Relaxed surfaces of C13S8H11N3O (P-1)

Miller indices refer to the conventional cell with roughly a = 4.7 Å, b = 5.6 Å, c = 39.5 Å, alpha = 77.1°, beta = 106.8°, gamma = 105.3°. A slab's termination, or an adsorbate's site, needn't be the most stable one. Unless it was free, the lattice is the bulk crystal's, which may come from another functional.

A (010) slab (52 C, 44 H, 12 N, 4 O and 32 S atoms), relaxed in r2SCAN+rVV10 with the first 56 atoms held:
144
Lattice="4.6952 0 0 -1.5926 37.2913 0 0 0 24.1807" pbc="T T F"
C 3.431 5.721 10.121
C -0.461 15.356 10.064
S 0.423 21.782 10.1
H 1.131 26.689 10.149
C 1.738 27.593 10.079
H 2.845 4.803 10.195
S 0.967 37.01 10.194
N 3.453 19.398 10.304
S 2.273 7.021 10.64
H 0.369 15.787 10.616
C 2.844 18.197 10.62
S 0.609 28.915 10.605
H 2.547 27.507 10.807
C 1.744 30.291 10.815
H 4.241 5.656 10.851
C 3.366 8.422 10.886
C -0.993 32.623 10.909
N 0.642 10.559 11.002
S 3.4 14.118 10.966
C 1.499 11.61 11.063
H 2.717 29.91 11.134
S 0.027 34.02 11.075
H 4.325 8.108 11.298
H 2.872 9.103 11.578
O 3.245 17.55 11.576
H 1.346 30.957 11.584
H -1.021 31.938 11.746
H 2.016 11.816 11.991
H 1.994 20.744 12.189
H 0.336 0.622 12.435
H 2.664 1.603 12.596
O 0.765 15.01 12.604
H 1.139 23.457 12.603
H -0.315 24.451 12.883
H 1.294 2.65 13.046
C 2.511 20.95 13.117
S 2.391 35.831 13.106
S 0.61 18.441 13.214
N 3.368 22.001 13.178
C 0.644 24.138 13.295
H -0.23 26.904 13.329
C -1.284 37.228 13.272
C 2.266 2.268 13.365
H 1.463 5.052 13.373
S 1.738 25.539 13.541
S 3.401 3.645 13.575
C 1.167 14.363 13.56
H 3.641 16.773 13.564
N 0.557 13.162 13.877
H 2.879 5.871 14.032
H 1.166 27.757 13.986
S 1.451 32.841 13.987
C 2.273 4.967 14.102
S 3.588 10.777 14.08
C -0.224 17.204 14.117
C 0.58 26.839 14.059
H -0.881 21.617 6.748
H 2.208 1.51 6.995
O 2.479 15.937 7.193
H 2.836 24.406 7.222
H 4.477 2.524 7.279
H 1.397 25.409 7.53
S -0.386 36.673 7.594
H 3.073 3.563 7.655
S 2.583 19.163 7.74
C -0.387 21.833 7.687
C 2.149 0.827 7.829
N 0.456 22.893 7.761
C 2.357 25.083 7.927
H 1.492 27.843 7.935
C 4.036 3.196 8.017
H 3.194 5.964 7.974
C 2.884 15.292 8.142
H 0.778 17.6 8.094
S 0.452 4.587 8.247
S 3.454 26.477 8.184
N 2.28 14.086 8.471
H 2.881 28.698 8.613
S 3.203 33.757 8.566
C 3.989 5.904 8.72
H -0.108 6.813 8.653
S 0.588 11.722 8.687
C 1.589 18.05 8.665
C 2.291 27.782 8.677
C -0.542 21.093 8.836
N 3.973 15.774 8.886
C 2.776 0.982 9.008
C 0.963 22.982 8.976
C 3.417 19.888 9.106
C -0.028 35.981 9.168
S 3.631 9.303 9.31
S 1.909 31.226 9.267
S 2.095 24.184 9.495
S 3.814 2.27 9.563
C 2.394 13.55 9.643
C -0.441 34.754 9.557
C 0.092 10.498 9.807
C 3.011 32.488 9.762
C 1.627 12.359 9.919
N 1.741 17.742 9.892
N 2.269 14.818 14.288
C 2.383 20.2 14.262
C 1 0.071 14.418
C -0.777 22.062 14.374
C 1.617 19.009 14.537
S 0.196 30.289 14.618
C 2.859 35.097 14.624
S 1.915 8.376 14.686
S 2.101 1.333 14.914
S 0.38 23.257 14.87
C 2.445 33.87 15.012
C 0.594 12.671 15.075
C 3.047 9.577 15.205
C 1.234 31.577 15.173
C -0.143 11.466 15.345
N 0.037 16.786 15.295
C 1.72 4.777 15.504
C 2.422 14.51 15.515
S 3.422 20.837 15.493
H -0.577 25.746 15.527
C 0.022 26.656 15.461
H 1.129 3.861 15.568
S -0.785 36.093 15.615
N 1.73 18.474 15.709
S -1.137 27.973 15.933
S 0.556 6.082 15.997
C 1.126 17.268 16.039
H 3.233 14.96 16.086
H 2.518 4.717 16.245
H 0.817 26.596 16.206
C -0.025 29.364 16.164
C 1.653 7.476 16.254
N 3.554 9.666 16.42
S 1.428 13.397 16.44
C 1.862 31.733 16.351
C -0.298 10.727 16.493
H 0.937 28.997 16.526
S 2.804 33.178 16.587
H 2.613 7.15 16.651
H -0.467 30.036 16.902
H 1.174 8.154 16.959
O 1.531 16.622 16.988
H 1.802 31.05 17.186
H 0.196 10.942 17.433
